Relaxed structures: Fd-3m Bi2Ru2O7(100) on Im-3m W(100)

1 cell of Bi2Ru2O7(100) on 5 of W(100), with [01-1] along [02-1]; the film is strained by −2.7% and −2.7% in the plane and +3.0% along its normal. The learned potential PET-MAD placed the film on the substrate, for up to three pairs of terminations. DFT then relaxed up to 6 Å on each side of the interface, with the rest of the substrate held and the rest of the film rigid, and the same atoms of each slab alone.

The interface (10 Bi, 35 O, 10 Ru and 40 W atoms), relaxed in r2SCAN+rVV10:
95
Lattice="3.1589 6.3177 0 -6.3177 3.1589 0 0 0 40.32" pbc="T T F"
W -1.573 1.579 7.451
W -4.732 4.738 7.451
W -1.573 4.738 7.451
W 1.586 4.738 7.451
W -1.573 7.897 7.451
W -6.315 3.159 8.846
W -3.156 3.159 8.846
W 0.002 3.159 8.846
W -3.156 6.318 8.846
W 0.002 6.318 8.846
W -1.579 1.58 10.497
W -4.738 4.738 10.497
W -1.579 4.738 10.497
W 1.58 4.738 10.497
W -1.579 7.897 10.497
W 0 0 12.04
W -3.159 3.159 12.04
W 0 3.159 12.04
W -3.159 6.318 12.04
W 0 6.318 12.04
W -1.581 1.578 13.63
W -4.732 4.734 13.626
W -1.581 4.739 13.635
W 1.581 4.741 13.64
W -1.584 7.9 13.631
W -3.17 3.16 15.216
W -0.004 3.157 15.207
W -3.158 6.317 15.232
W -0.026 6.324 15.222
W -3.153 9.467 15.194
W -1.576 1.58 16.735
W -4.73 4.733 16.771
W -1.565 4.739 16.792
W 1.542 4.752 16.762
W -1.604 7.891 16.849
W -2.975 3.215 18.347
W 0.055 3.085 18.418
W -3.369 6.25 18.393
W 0.029 6.285 18.431
W 2.918 6.371 18.377
O -1.503 3.002 19.737
O 1.58 6.283 19.721
O 1.535 3.152 19.829
Ru -1.58 4.947 19.839
Bi -1.528 8.147 20.054
O -2.364 6.04 21.311
O -3.877 3.665 21.453
O -0.293 4.61 21.474
Bi 1.759 4.292 21.801
O -0.14 7.467 22.116
Bi 0.45 0.904 22.572
Ru -2.723 2.808 22.714
Ru -1.064 5.936 22.767
O 1.291 2.756 23.223
O -1.897 4.373 23.642
O -1.411 1.898 23.949
O -4.165 3.222 23.897
O 0.473 5.492 23.913
O -2.009 6.923 24.033
O 2.968 6.085 24.434
Bi -0.236 3.58 25.117
Ru 1.322 6.756 25.244
Ru -1.852 8.349 25.233
Bi -3.443 5.238 25.256
O -0.251 7.55 26.038
O -0.904 1.585 26.524
O -4.637 3.465 26.509
O -1.83 4.39 26.517
O 0.98 5.317 26.509
O -2.755 7.2 26.524
O 1.33 2.813 26.996
Ru 0.532 1.217 27.82
Ru 2.139 4.426 27.817
Bi -2.638 2.769 27.919
Bi -1.014 6.03 27.903
O 2.913 5.98 28.427
O -0.59 2.243 29.019
O -4.295 4.097 29.019
O 0.674 4.806 29.093
O -2.996 6.635 29.089
O -1.837 4.379 29.507
O -0.261 7.523 29.474
Ru -0.24 3.616 30.325
Ru -3.405 5.193 30.328
Bi 1.295 6.653 30.915
Bi -1.897 8.239 30.927
O 1.383 2.921 30.998
O -1.025 2.52 31.738
O -3.822 3.913 31.746
O 0.2 4.956 31.786
O -2.598 6.344 31.794
O -0.15 7.746 32.298
O 2.772 5.69 32.482
Ru -2.476 3.104 32.656
Bi 1.85 3.869 32.864

The strained slab of Fd-3m Bi2Ru2O7(100) alone (10 Bi, 35 O and 10 Ru atoms), relaxed in r2SCAN+rVV10:
55
Lattice="3.1589 6.3177 0 -6.3177 3.1589 0 0 0 26.88" pbc="T T F"
O -2.179 4.531 6.756
Bi -1.405 8.103 7.704
Ru -1.746 4.325 8.371
O -3.154 8.978 8.428
O -2.449 6.349 8.744
O -1.166 2.574 8.843
O -3.801 3.679 8.754
O -0.004 4.923 8.835
O -0.276 7.54 9.422
Bi 0.454 1.131 9.96
Bi 2.12 4.479 9.968
Ru -2.636 2.832 10.223
Ru -1.084 5.934 10.224
O 1.325 2.786 11.174
O -1.862 4.386 11.156
O -4.108 3.186 11.431
O -2.246 6.91 11.424
O -1.5 1.881 11.475
O 0.372 5.589 11.458
O 2.868 5.957 11.811
Bi -0.249 3.576 12.744
Bi -3.474 5.189 12.737
Ru 1.304 6.75 12.734
Ru -1.866 8.34 12.723
O -0.278 7.544 13.548
O -0.932 1.579 14.034
O -4.665 3.458 14.019
O -1.857 4.383 14.027
O 0.953 5.31 14.019
O -2.783 7.193 14.034
O 1.302 2.806 14.506
Ru 0.505 1.21 15.33
Ru 2.112 4.419 15.327
Bi -2.665 2.762 15.429
Bi -1.042 6.024 15.413
O 2.886 5.973 15.937
O -0.618 2.236 16.529
O -4.323 4.09 16.529
O 0.646 4.799 16.603
O -3.024 6.628 16.599
O -1.864 4.372 17.017
O -0.289 7.516 16.983
Ru -0.268 3.61 17.835
Ru -3.433 5.186 17.838
Bi 1.267 6.646 18.425
Bi -1.925 8.232 18.437
O 1.356 2.914 18.508
O -1.052 2.513 19.248
O -3.849 3.906 19.256
O 0.173 4.95 19.296
O -2.626 6.337 19.304
O -0.178 7.739 19.808
O 2.744 5.684 19.992
Ru -2.503 3.097 20.166
Bi 1.823 3.862 20.374
